Relaxed structures from a DFT study of the asymmetric 48.9° grain boundary (1 -4 0)/(-10 -2 7) (Σ51) in CsCl-type RhAl

They can include metastable forms and reference structures, such as a clean host or a free molecule. Learned potentials proposed many of the starting structures, and made any amorphous part.

A form of the boundary (136 Al and 136 Rh atoms), relaxed in r2SCAN:
272
Lattice="8.9356 0 0.002 0 12.2808 -0.0044 3.1752 1.4253 33.8226" pbc="T T T"
Al 4.468 0 0
Al 7.448 0.001 0.008
Rh 2.979 7.587 0.35
Rh 5.958 7.583 0.363
Rh 8.937 7.587 0.358
Al 1.485 2.884 0.719
Al 4.467 2.884 0.721
Al 7.445 2.883 0.723
Rh 2.979 10.473 1.08
Rh 5.96 10.47 1.094
Rh 8.935 10.473 1.09
Al 1.488 5.778 1.448
Al 4.469 5.775 1.453
Al 7.449 5.776 1.455
Rh 2.973 1.081 1.785
Rh 5.957 1.079 1.793
Rh 8.933 1.075 1.809
Al 1.491 8.661 2.179
Al 4.474 8.662 2.178
Al 7.447 8.657 2.182
Rh 2.973 3.959 2.52
Rh 5.956 3.961 2.526
Rh 8.931 3.963 2.519
Al 1.485 11.548 2.912
Al 7.446 11.549 2.92
Al 4.468 11.555 2.915
Rh 2.986 6.859 3.222
Rh 8.941 6.862 3.24
Rh 5.962 6.854 3.254
Al 1.479 2.145 3.636
Al 4.45 2.147 3.627
Al 7.442 2.146 3.64
Rh 2.985 9.732 3.95
Rh 5.97 9.731 3.991
Rh 8.928 9.723 3.993
Al 1.505 5.032 4.33
Al 4.457 5.023 4.334
Al 7.441 5.052 4.352
Rh 2.961 0.367 4.642
Rh 8.921 0.335 4.714
Rh 5.964 0.358 4.664
Al 1.495 7.929 5.128
Al 4.498 7.914 5.11
Al 7.453 7.931 5.144
Rh 2.944 3.232 5.438
Rh 5.934 3.224 5.405
Rh 8.92 3.227 5.402
Al 1.471 10.759 5.769
Al 4.491 10.783 5.812
Al 7.467 10.752 5.869
Rh 2.974 6.068 6.085
Rh 5.922 6.085 6.113
Rh 8.985 6.058 6.099
Al 4.481 1.516 6.524
Al 1.418 1.458 6.598
Al 7.421 1.433 6.657
Rh 3.052 8.941 6.838
Rh 9.004 8.885 7.024
Rh 5.982 8.989 6.974
Al 7.383 4.254 7.172
Al 4.38 4.328 7.294
Rh 2.956 11.979 7.35
Al 1.414 4.351 7.425
Rh 5.932 11.918 7.462
Rh 8.901 11.82 7.588
Al 7.519 6.957 7.773
Al 1.848 7.048 8.038
Rh 8.915 2.502 8.387
Rh 2.949 2.593 8.387
Rh 5.907 2.594 8.456
Al 1.702 10.225 8.457
Al 4.54 7.822 8.765
Rh 5.724 5.47 8.99
Al 4.413 0.625 9.08
Rh 4.188 10.341 9.113
Al 6.741 10.355 9.201
Al 7.705 4.276 9.744
Rh 6.976 7.93 9.765
Al 8.532 12.494 9.901
Rh 1.184 4.732 10.136
Al 9.376 7.293 10.227
Rh 9.018 9.866 10.165
Al 3.752 4.297 10.304
Al 1.516 2.204 10.398
Rh 2.139 11.947 10.487
Rh 3.05 6.846 10.643
Al 2.6 9.346 10.752
Rh 4.053 1.856 11.082
Al 5.527 6.506 11.3
Al 4.578 11.51 11.268
Rh 5.036 9.025 11.4
Al 6.518 1.504 11.46
Rh 6.048 3.976 11.519
Rh 7.046 11.278 11.757
Rh 8.018 6.125 11.953
Al 7.546 8.741 11.963
Al 8.579 3.615 12.108
Rh 9.017 1.094 12.224
Al 9.552 10.887 12.328
Al 1.591 5.76 12.463
Rh 10.021 8.306 12.495
Rh 2.072 3.272 12.694
Al 2.567 0.731 12.776
Al 3.565 7.903 13.025
Rh 3.046 10.479 13.024
Rh 4.037 5.415 13.15
Al 4.563 2.907 13.287
Rh 5.059 12.655 13.456
Al 5.568 10.117 13.562
Al 6.532 5.046 13.74
Rh 6.06 7.56 13.694
Rh 7.053 2.519 13.892
Al 7.544 12.28 14.012
Al 8.527 7.2 14.243
Rh 8.054 9.754 14.2
Rh 9.028 4.705 14.381
Al 9.544 2.168 14.475
Rh 10.027 11.913 14.66
Al 1.585 9.377 14.774
Rh 2.07 6.855 14.855
Al 2.576 4.336 14.953
Rh 3.078 1.799 15.105
Al 3.577 11.556 15.245
Al 4.556 6.482 15.433
Rh 4.072 9.012 15.366
Rh 5.065 3.963 15.577
Al 5.563 1.438 15.702
Rh 6.059 11.185 15.846
Al 6.552 8.648 15.956
Rh 7.048 6.125 16.071
Al 7.547 3.603 16.167
Rh 8.042 1.074 16.302
Al 8.548 10.826 16.457
Rh 9.035 8.286 16.574
Al 9.533 5.772 16.672
Rh 10.026 3.243 16.766
Al 1.591 12.987 16.907
Rh 2.092 10.45 17.057
Rh 3.083 5.408 17.249
Al 2.586 7.922 17.15
Al 3.571 2.868 17.365
Rh 4.076 12.62 17.52
Al 4.571 10.091 17.655
Rh 5.071 7.569 17.751
Al 5.566 5.046 17.866
Rh 6.059 2.509 17.976
Al 6.555 12.256 18.121
Rh 7.054 9.731 18.245
Al 7.562 7.212 18.389
Rh 8.047 4.682 18.457
Al 8.541 2.137 18.578
Rh 9.041 11.895 18.717
Al 9.542 9.358 18.87
Al 10.533 4.317 19.048
Rh 10.048 6.839 18.967
Rh 2.091 1.781 19.162
Al 2.574 11.525 19.347
Rh 3.09 8.989 19.441
Rh 4.064 3.94 19.622
Al 3.592 6.494 19.58
Al 4.575 1.414 19.81
Rh 5.065 11.175 19.93
Rh 6.058 6.134 20.129
Al 5.587 8.647 20.082
Al 6.551 3.577 20.26
Rh 7.059 1.039 20.367
Al 7.556 10.787 20.535
Rh 8.081 8.279 20.672
Rh 9.073 3.215 20.798
Al 8.553 5.791 20.798
Al 9.552 12.963 21.046
Rh 10.046 10.422 21.128
Rh 2.097 5.388 21.328
Al 10.527 7.933 21.36
Al 2.566 2.807 21.495
Rh 3.101 12.6 21.598
Al 3.54 10.079 21.715
Al 4.573 4.953 21.859
Rh 4.1 7.569 21.87
Rh 5.073 2.416 22.065
Rh 6.071 9.718 22.304
Rh 7.082 4.669 22.422
Al 5.601 12.19 22.363
Al 6.591 7.188 22.523
Al 7.54 2.184 22.555
Rh 8.066 11.837 22.74
Al 9.518 4.348 23.07
Rh 9.068 6.848 23.18
Rh 9.979 1.747 23.336
Al 10.602 11.49 23.424
Al 8.366 9.397 23.518
Al 2.742 6.401 23.595
Rh 3.1 3.828 23.658
Rh 10.934 8.962 23.687
Al 3.586 1.2 23.921
Rh 5.143 5.763 24.057
Al 4.413 9.418 24.078
Al 5.378 3.339 24.621
Rh 7.93 3.353 24.709
Al 7.706 13.068 24.743
Rh 6.394 8.224 24.832
Al 7.579 5.872 25.057
Al 10.416 3.469 25.365
Rh 6.211 11.099 25.367
Rh 9.169 11.101 25.435
Rh 3.203 11.192 25.436
Al 10.27 6.646 25.784
Al 4.599 6.737 26.049
Rh 3.217 1.874 26.235
Rh 6.187 1.776 26.361
Al 10.705 9.343 26.398
Rh 9.162 1.715 26.473
Al 7.739 9.366 26.528
Al 4.736 9.44 26.651
Rh 6.136 4.705 26.849
Rh 3.114 4.809 26.799
Rh 9.067 4.753 26.985
Al 10.7 12.236 27.224
Al 4.697 12.261 27.166
Al 7.637 12.178 27.299
Rh 3.134 7.635 27.724
Rh 6.197 7.609 27.709
Rh 9.145 7.625 27.737
Al 4.652 2.942 27.954
Al 7.628 2.911 28.011
Al 10.648 2.935 28.053
Rh 3.199 10.467 28.42
Rh 6.184 10.47 28.417
Rh 9.175 10.461 28.384
Al 4.665 5.763 28.678
Al 7.621 5.779 28.712
Al 10.624 5.765 28.695
Rh 3.197 13.359 29.108
Rh 6.155 13.335 29.158
Rh 9.157 13.327 29.181
Al 4.677 8.642 29.47
Al 7.661 8.671 29.488
Al 10.613 8.661 29.492
Rh 3.19 3.971 29.829
Rh 6.149 3.963 29.832
Rh 9.134 3.962 29.873
Al 4.676 11.548 30.182
Al 7.668 11.547 30.195
Al 10.639 11.549 30.187
Rh 3.177 6.832 30.582
Rh 6.156 6.84 30.569
Rh 9.132 6.835 30.6
Al 4.673 2.144 30.902
Al 7.651 2.139 30.907
Al 10.634 2.145 30.911
Rh 3.187 9.731 31.303
Rh 6.163 9.733 31.297
Rh 9.145 9.735 31.302
Al 4.671 5.037 31.64
Al 7.644 5.032 31.644
Al 10.628 5.032 31.644
Rh 3.185 12.619 32.014
Rh 6.162 12.615 32.029
Rh 9.146 12.613 32.038
Al 4.67 7.918 32.367
Al 7.649 7.918 32.37
Al 10.631 7.916 32.374
Rh 3.183 3.22 32.732
Rh 6.159 3.224 32.728
Rh 9.139 3.221 32.742
Al 4.673 10.811 33.099
Al 7.651 10.81 33.101
Al 10.633 10.809 33.104
Rh 3.181 6.106 33.465
Rh 6.16 6.111 33.459
Rh 9.139 6.107 33.472
Al 4.67 13.693 33.815

A form of the boundary (134 Al and 134 Rh atoms), relaxed in r2SCAN:
268
Lattice="8.9356 0 0.006 0 12.2808 -0.0105 -4.3504 0.8241 33.2965" pbc="T T T"
Al 4.468 0 0
Al 1.489 12.279 0.001
Al 7.469 12.255 -0.008
Rh 2.979 7.584 0.35
Rh 0.001 7.583 0.363
Rh 5.957 7.578 0.368
Al 1.488 2.892 0.727
Al 4.47 2.892 0.726
Al 7.445 2.892 0.728
Rh -0.002 10.466 1.088
Rh 2.978 10.468 1.087
Rh 5.957 10.467 1.076
Al 1.49 5.774 1.451
Al 4.468 5.773 1.457
Al 7.451 5.771 1.46
Rh -0.001 1.08 1.789
Rh 2.975 1.077 1.795
Rh 5.957 1.081 1.783
Al 1.497 8.659 2.188
Al 4.469 8.658 2.183
Al 7.44 8.656 2.181
Rh 0.003 3.967 2.53
Rh 2.976 3.969 2.519
Rh 5.957 3.968 2.537
Al 1.482 11.541 2.903
Al 4.469 11.54 2.909
Al 7.441 11.542 2.9
Rh 2.983 6.85 3.24
Rh 5.962 6.845 3.261
Rh 0.012 6.851 3.252
Al 1.483 2.143 3.63
Al 4.461 2.147 3.607
Al 7.445 2.141 3.63
Rh -0.01 9.718 3.968
Rh 2.988 9.727 3.97
Rh 5.954 9.735 3.965
Al 1.494 5.055 4.391
Al 4.459 5.052 4.385
Al 7.468 5.05 4.382
Rh 2.97 0.34 4.65
Rh -0.022 0.344 4.665
Rh 5.956 0.326 4.678
Al 1.509 7.913 5.143
Al 4.46 7.906 5.109
Al 7.478 7.895 5.087
Rh -0.003 3.215 5.42
Rh 2.962 3.247 5.387
Rh 5.957 3.209 5.386
Al 1.47 10.747 5.733
Al 7.383 10.799 5.854
Al 4.532 10.802 5.954
Rh 5.974 6.101 6.148
Rh 0.028 6.082 6.196
Rh 2.962 6.11 6.209
Al 4.488 1.442 6.408
Al 1.421 1.453 6.572
Al 7.367 1.343 6.685
Rh 6.01 8.925 6.816
Rh 3.018 8.939 6.913
Rh -0.005 8.976 6.871
Al 7.44 4.213 7.158
Al 4.426 4.356 7.263
Al 1.464 4.252 7.376
Rh -0.02 11.84 7.45
Rh 2.875 11.891 7.394
Al 7.552 7.203 8.066
Rh 3.08 2.494 8.207
Rh 5.936 2.565 8.314
Al 4.649 7.409 8.256
Rh 0.05 2.398 8.509
Al 1.93 6.728 8.494
Al 1.537 10.146 8.553
Al 4.531 0.45 8.806
Rh 4.726 10.232 8.791
Rh 6.033 5.358 8.902
Al 7.374 9.983 8.865
Rh 6.868 12.438 9.229
Al -0.573 4.744 9.55
Rh 0.395 8.269 9.604
Al 0.335 12.256 9.787
Rh 1.802 4.425 9.97
Al 2.183 1.891 10.297
Al 4.32 3.991 10.258
Al 3.222 8.98 10.329
Rh 2.762 11.615 10.32
Rh 3.775 6.551 10.472
Rh 4.807 1.583 10.876
Al 5.332 11.266 10.925
Rh 5.789 8.732 10.974
Al 6.254 6.258 11.134
Rh 6.762 3.711 11.221
Al 7.292 1.226 11.344
Rh -1.144 10.874 11.482
Rh -0.164 5.877 11.726
Al -0.753 8.37 11.686
Al 0.312 3.323 11.767
Al 1.282 10.454 11.972
Rh 0.813 0.763 12.06
Al 2.299 5.471 12.23
Rh 1.787 7.985 12.204
Rh 2.789 2.965 12.482
Al 3.299 0.421 12.566
Al 4.27 7.638 12.726
Rh 3.761 10.168 12.684
Rh 4.756 5.109 12.935
Al 5.289 2.623 13.059
Al 6.249 9.797 13.235
Rh 5.768 12.339 13.202
Rh 6.749 7.267 13.424
Al -1.662 4.752 13.457
Rh -1.164 2.227 13.642
Al -0.693 11.95 13.758
Rh -0.19 9.444 13.907
Al 0.318 6.906 13.995
Rh 0.813 4.388 14.136
Al 1.325 1.869 14.264
Al 2.293 9.062 14.447
Rh 1.805 11.59 14.399
Rh 2.792 6.544 14.609
Al 3.292 4.03 14.728
Rh 3.796 1.493 14.874
Al 4.278 11.231 14.955
Rh 4.779 8.703 15.075
Al 5.267 6.174 15.191
Rh 5.792 3.656 15.336
Al 6.28 1.132 15.451
Rh 6.762 10.873 15.568
Al -1.678 8.346 15.685
Rh -1.177 5.82 15.805
Al -0.666 3.303 15.927
Rh -0.184 0.771 16.047
Al 0.315 10.514 16.17
Rh 0.806 7.986 16.286
Al 1.312 5.462 16.413
Rh 1.806 2.942 16.539
Al 2.304 12.679 16.64
Rh 2.802 10.135 16.761
Al 3.295 7.615 16.887
Rh 3.801 5.091 17.014
Al 4.293 2.562 17.131
Rh 4.792 12.306 17.253
Al 5.274 9.774 17.373
Rh 5.785 7.256 17.495
Al 6.286 4.73 17.616
Rh -2.154 2.204 17.732
Al -1.672 11.945 17.849
Rh -1.185 9.421 17.964
Al -0.659 6.903 18.109
Rh -0.171 4.374 18.225
Al 0.329 1.845 18.345
Rh 0.812 11.583 18.426
Al 1.315 9.047 18.572
Rh 1.816 6.533 18.691
Rh 2.803 1.486 18.901
Al 2.314 4.015 18.853
Al 3.283 11.207 19.036
Rh 3.795 8.689 19.164
Al 4.29 6.171 19.305
Rh 4.797 3.633 19.393
Al 5.301 1.127 19.542
Rh 5.772 10.849 19.658
Al 6.27 8.324 19.843
Rh -2.141 5.809 19.876
Rh -1.16 0.737 20.098
Al -1.641 3.28 20.065
Al -0.681 10.454 20.241
Rh -0.148 7.968 20.365
Rh 0.847 2.908 20.617
Al 0.338 5.439 20.575
Al 1.308 12.655 20.734
Rh 1.819 10.112 20.818
Rh 2.821 5.092 21.096
Al 2.308 7.606 21.07
Rh 3.795 12.313 21.24
Al 3.325 2.622 21.328
Al 4.295 9.754 21.533
Al 5.36 4.707 21.614
Rh 4.772 7.199 21.575
Rh 5.752 2.203 21.818
Al -2.684 11.85 21.956
Rh -2.154 9.365 22.079
Al -1.646 6.819 22.166
Rh -1.181 4.345 22.327
Al -0.724 1.81 22.375
Rh -0.199 11.493 22.424
Rh 0.832 6.526 22.828
Rh 1.846 1.461 22.98
Al 1.386 4.096 22.971
Al 0.288 9.085 23.042
Al 2.425 11.186 23.003
Rh 2.806 8.651 23.33
Al 4.273 0.821 23.513
Rh 4.213 4.808 23.696
Al 5.181 8.333 23.75
Rh -2.26 0.639 24.071
Al -2.766 3.093 24.435
Rh -1.425 7.719 24.398
Rh -0.118 2.845 24.509
Al 0.077 12.626 24.494
Al 3.071 2.931 24.747
Al 2.677 6.349 24.806
Rh 4.557 10.679 24.791
Al -0.041 5.668 25.044
Rh -1.328 10.511 24.986
Rh 1.527 10.582 25.093
Al -2.944 5.873 25.235
Rh 1.733 1.185 25.906
Rh 4.628 1.236 25.851
Al 3.144 8.825 25.924
Al 0.182 8.721 26.038
Al -2.833 8.863 26.142
Rh 1.59 4.138 26.387
Rh 4.613 4.1 26.429
Rh -1.402 4.151 26.484
Al -2.759 11.733 26.615
Al 3.187 11.624 26.728
Al 0.119 11.635 26.892
Rh 1.646 6.966 27.091
Rh 4.579 6.994 27.104
Rh -1.366 6.976 27.152
Al 0.076 2.275 27.346
Al -2.776 2.277 27.446
Al 3.138 2.329 27.567
Rh 1.646 9.829 27.914
Rh -1.35 9.868 27.914
Rh 4.611 9.862 27.88
Al -2.87 5.181 28.213
Al 0.147 5.17 28.192
Al 3.098 5.164 28.157
Rh 4.629 12.732 28.635
Rh -1.349 12.75 28.622
Rh 1.638 12.736 28.65
Al -2.86 8.026 28.918
Al 0.148 8.024 28.915
Al 3.114 8.021 28.909
Rh -1.346 3.342 29.336
Rh 1.62 3.35 29.33
Rh 4.618 3.358 29.332
Al -2.838 10.935 29.67
Al 0.147 10.929 29.693
Al 3.125 10.934 29.67
Rh -1.354 6.231 30.039
Rh 4.596 6.225 30.049
Rh 1.625 6.227 30.06
Al -2.833 1.534 30.401
Al 0.139 1.537 30.391
Al 3.126 1.536 30.397
Rh -1.35 9.109 30.763
Rh 1.631 9.108 30.781
Rh 4.605 9.109 30.77
Al -2.832 4.421 31.119
Al 0.139 4.419 31.117
Al 3.11 4.417 31.112
Rh -1.349 11.996 31.518
Rh 1.632 12 31.505
Rh 4.609 11.997 31.511
Al -2.844 7.305 31.84
Al 0.14 7.304 31.843
Al 3.117 7.302 31.849
Rh -1.349 2.61 32.224
Rh 1.63 2.609 32.213
Rh 4.609 2.611 32.212
Al -2.838 10.184 32.572
Al 0.138 10.185 32.574
Al 3.12 10.184 32.573
Rh -1.349 5.498 32.932
Rh 4.607 5.493 32.937
Rh 1.628 5.493 32.95

A form of the boundary (136 Al and 136 Rh atoms), relaxed in r2SCAN:
272
Lattice="8.9356 0 0.001 0 12.2808 -0.0098 4.0002 0.2979 33.8657" pbc="T T T"
Al 4.468 0 0
Al 1.491 12.28 -0.001
Al 7.448 12.255 -0.009
Rh 2.979 7.583 0.341
Rh 5.958 7.58 0.362
Rh 8.935 7.584 0.356
Al 1.489 2.892 0.731
Al 4.468 2.889 0.735
Al 7.446 2.889 0.732
Rh 2.978 10.473 1.07
Rh 5.958 10.47 1.073
Rh 8.934 10.469 1.089
Al 1.487 5.775 1.453
Al 4.468 5.773 1.456
Al 7.448 5.772 1.459
Rh 2.976 1.082 1.805
Rh 5.957 1.085 1.797
Rh 8.938 1.083 1.792
Al 1.491 8.657 2.164
Al 4.468 8.659 2.163
Al 7.445 8.654 2.172
Rh 2.978 3.965 2.535
Rh 5.957 3.967 2.546
Rh 8.934 3.97 2.534
Al 1.491 11.552 2.898
Al 4.47 11.555 2.9
Al 7.444 11.553 2.894
Rh 2.979 6.857 3.206
Rh 5.964 6.844 3.264
Rh 8.93 6.853 3.251
Al 1.487 2.158 3.643
Al 4.459 2.155 3.641
Al 7.453 2.153 3.632
Rh 2.98 9.74 3.925
Rh 5.961 9.731 3.949
Rh 8.93 9.723 3.972
Al 1.486 5.043 4.379
Al 4.474 5.04 4.376
Al 7.441 5.055 4.396
Rh 2.974 0.354 4.672
Rh 5.97 0.361 4.659
Rh 8.932 0.351 4.669
Al 1.475 7.925 5.073
Al 4.493 7.903 5.072
Al 7.437 7.912 5.128
Rh 2.967 3.221 5.444
Rh 5.968 3.214 5.433
Rh 8.923 3.227 5.429
Al 1.469 10.796 5.757
Al 4.485 10.815 5.787
Al 7.452 10.779 5.771
Rh 2.981 6.138 6.024
Rh 5.958 6.117 6.203
Rh 8.927 6.099 6.183
Al 1.461 1.411 6.591
Al 4.513 1.444 6.556
Al 7.454 1.407 6.666
Rh 3.015 9.002 6.75
Rh 5.946 8.989 6.887
Rh 8.904 8.99 6.918
Al 4.506 4.237 7.237
Al 7.429 4.258 7.263
Al 1.34 4.216 7.399
Rh 2.963 11.902 7.448
Rh 5.989 11.819 7.457
Rh 8.9 11.806 7.531
Al 1.526 7.325 7.863
Al 7.459 7.216 8.141
Rh 9.008 2.348 8.443
Rh 3.023 2.501 8.385
Al 4.517 7.471 8.432
Rh 5.973 2.48 8.463
Al 1.702 10.135 8.516
Rh 2.944 5.5 8.63
Rh 5.896 5.357 9.024
Rh 4.405 9.975 9.031
Al 7.009 10.051 9.036
Al 4.503 0.417 9.093
Al 7.99 4.183 9.83
Rh 9.168 8.747 9.852
Al 8.922 11.885 9.937
Al 4.153 3.819 10.343
Al 10.07 6.49 10.307
Al 1.852 1.609 10.375
Rh 1.5 4.067 10.419
Rh 2.504 11.436 10.529
Al 2.965 8.78 10.636
Rh 3.619 6.335 10.983
Rh 4.446 1.401 11.177
Al 5.007 11.02 11.168
Rh 5.505 8.484 11.272
Al 6.04 5.974 11.415
Al 6.902 0.939 11.527
Rh 6.413 3.444 11.547
Rh 7.465 10.657 11.648
Al 7.913 8.089 11.872
Rh 8.469 5.557 12.044
Al 8.919 2.997 12.104
Rh 9.403 0.497 12.231
Al 9.912 10.24 12.201
Rh 1.479 7.755 12.473
Al 2.043 5.177 12.609
Al 2.963 0.173 12.821
Rh 2.449 2.674 12.785
Rh 3.447 9.922 12.96
Al 4.013 7.424 13.11
Rh 4.481 4.848 13.277
Al 4.961 2.362 13.379
Rh 5.465 12.072 13.439
Al 5.972 9.548 13.493
Rh 6.486 7.013 13.697
Al 6.955 4.466 13.795
Rh 7.455 1.941 13.919
Al 7.943 11.687 13.989
Rh 8.459 9.187 14.155
Al 8.954 6.645 14.285
Al 9.94 1.585 14.517
Rh 9.434 4.115 14.454
Rh 10.427 11.34 14.645
Al 1.994 8.823 14.753
Rh 2.48 6.298 14.895
Al 2.985 3.752 15.012
Rh 3.49 1.217 15.152
Al 3.98 10.983 15.23
Rh 4.493 8.457 15.367
Al 4.975 5.916 15.483
Rh 5.486 3.378 15.649
Al 5.973 0.858 15.729
Rh 6.465 10.619 15.826
Al 6.972 8.091 15.951
Rh 7.455 5.557 16.097
Al 7.957 3.017 16.212
Rh 8.447 0.5 16.323
Al 8.953 10.258 16.434
Rh 9.446 7.725 16.575
Al 9.942 5.192 16.702
Rh 10.439 2.659 16.827
Al 2.002 12.416 16.923
Rh 2.501 9.893 17.038
Al 2.998 7.36 17.163
Rh 3.493 4.827 17.291
Al 3.987 2.294 17.431
Rh 4.493 12.052 17.543
Al 4.983 9.535 17.654
Rh 5.485 6.995 17.769
Al 5.968 4.461 17.914
Rh 6.474 1.933 18.039
Al 6.967 11.693 18.136
Rh 7.454 9.173 18.217
Al 7.965 6.635 18.383
Rh 8.446 4.095 18.499
Al 8.959 1.568 18.635
Rh 9.45 11.335 18.713
Al 9.954 8.8 18.854
Rh 10.459 6.254 18.97
Al 10.945 3.729 19.113
Rh 2.513 1.211 19.22
Al 3 10.967 19.348
Rh 3.505 8.436 19.411
Al 3.986 5.907 19.581
Rh 4.48 3.365 19.711
Al 4.996 0.864 19.877
Rh 5.484 10.611 19.946
Al 5.985 8.086 20.071
Rh 6.453 5.538 20.168
Rh 7.474 0.48 20.426
Al 6.967 3.003 20.373
Al 7.978 10.19 20.487
Rh 8.459 7.703 20.589
Al 8.926 5.128 20.755
Rh 9.493 2.629 20.905
Al 9.976 12.379 21.045
Rh 10.491 9.878 21.081
Al 10.897 7.375 21.256
Rh 11.46 4.797 21.393
Rh 3.537 12.054 21.634
Al 3.027 2.312 21.665
Rh 4.471 6.995 21.822
Al 4.02 9.555 21.762
Al 5.026 4.462 21.994
Rh 5.475 1.895 22.218
Rh 6.526 9.108 22.318
Al 6.038 11.613 22.338
Al 6.899 6.577 22.451
Rh 7.434 4.068 22.593
Al 7.932 1.532 22.697
Rh 8.493 11.151 22.689
Rh 9.321 6.217 22.883
Al 9.974 3.771 23.23
Rh 10.436 1.116 23.337
Rh 11.44 8.485 23.447
Al 8.787 8.733 23.523
Al 11.088 10.942 23.49
Al 2.87 6.062 23.558
Al 4.018 0.666 23.929
Rh 3.771 3.805 24.014
Al 4.95 8.369 24.035
Al 5.93 2.501 24.83
Rh 8.535 2.576 24.834
Rh 7.044 7.194 24.841
Al 8.437 12.135 24.773
Rh 9.996 7.051 25.236
Al 11.238 2.416 25.349
Al 8.422 5.08 25.434
Rh 6.967 10.072 25.403
Rh 3.932 10.204 25.422
Rh 9.916 10.051 25.48
Al 5.481 5.336 25.725
Al 11.414 5.226 26.003
Rh 4.04 0.746 26.335
Rh 9.976 0.649 26.417
Rh 6.95 0.733 26.408
Al 11.6 8.335 26.466
Al 5.511 8.293 26.602
Al 8.433 8.314 26.629
Rh 4.036 3.562 26.947
Rh 6.993 3.563 26.978
Rh 9.924 3.55 27.116
Al 5.486 11.145 27.2
Al 8.427 11.107 27.31
Al 11.479 11.141 27.274
Rh 6.982 6.435 27.662
Rh 4.013 6.452 27.683
Rh 9.959 6.414 27.841
Al 8.455 1.737 28.079
Al 5.488 1.773 28.095
Al 11.471 1.755 28.108
Rh 4.016 9.325 28.437
Rh 6.972 9.338 28.432
Rh 9.972 9.331 28.422
Al 5.503 4.639 28.738
Al 8.446 4.649 28.794
Al 11.464 4.627 28.793
Rh 4.007 12.201 29.197
Rh 6.97 12.19 29.207
Rh 9.965 12.198 29.193
Al 5.499 7.497 29.47
Al 8.466 7.512 29.49
Al 11.453 7.509 29.487
Rh 4.01 2.829 29.893
Rh 6.979 2.82 29.917
Rh 9.959 2.812 29.94
Al 5.487 10.399 30.234
Al 8.481 10.397 30.225
Al 11.452 10.393 30.223
Rh 4.009 5.699 30.615
Rh 6.976 5.707 30.602
Rh 9.961 5.695 30.659
Al 5.496 0.998 30.972
Al 8.469 0.997 30.966
Al 11.449 1 30.967
Rh 4.006 8.582 31.331
Rh 6.983 8.585 31.319
Rh 9.962 8.587 31.331
Al 5.495 3.898 31.694
Al 8.472 3.893 31.702
Al 11.449 3.895 31.702
Rh 4.001 11.468 32.073
Rh 6.983 11.467 32.068
Rh 9.964 11.469 32.061
Al 5.491 6.779 32.407
Al 8.472 6.779 32.409
Al 11.453 6.777 32.413
Rh 4.005 2.083 32.776
Rh 6.982 2.082 32.793
Rh 9.961 2.079 32.795
Al 5.493 9.663 33.133
Al 8.472 9.663 33.131
Al 11.451 9.66 33.134
Rh 4.005 4.968 33.51
Rh 6.982 4.972 33.503
Rh 9.961 4.968 33.525
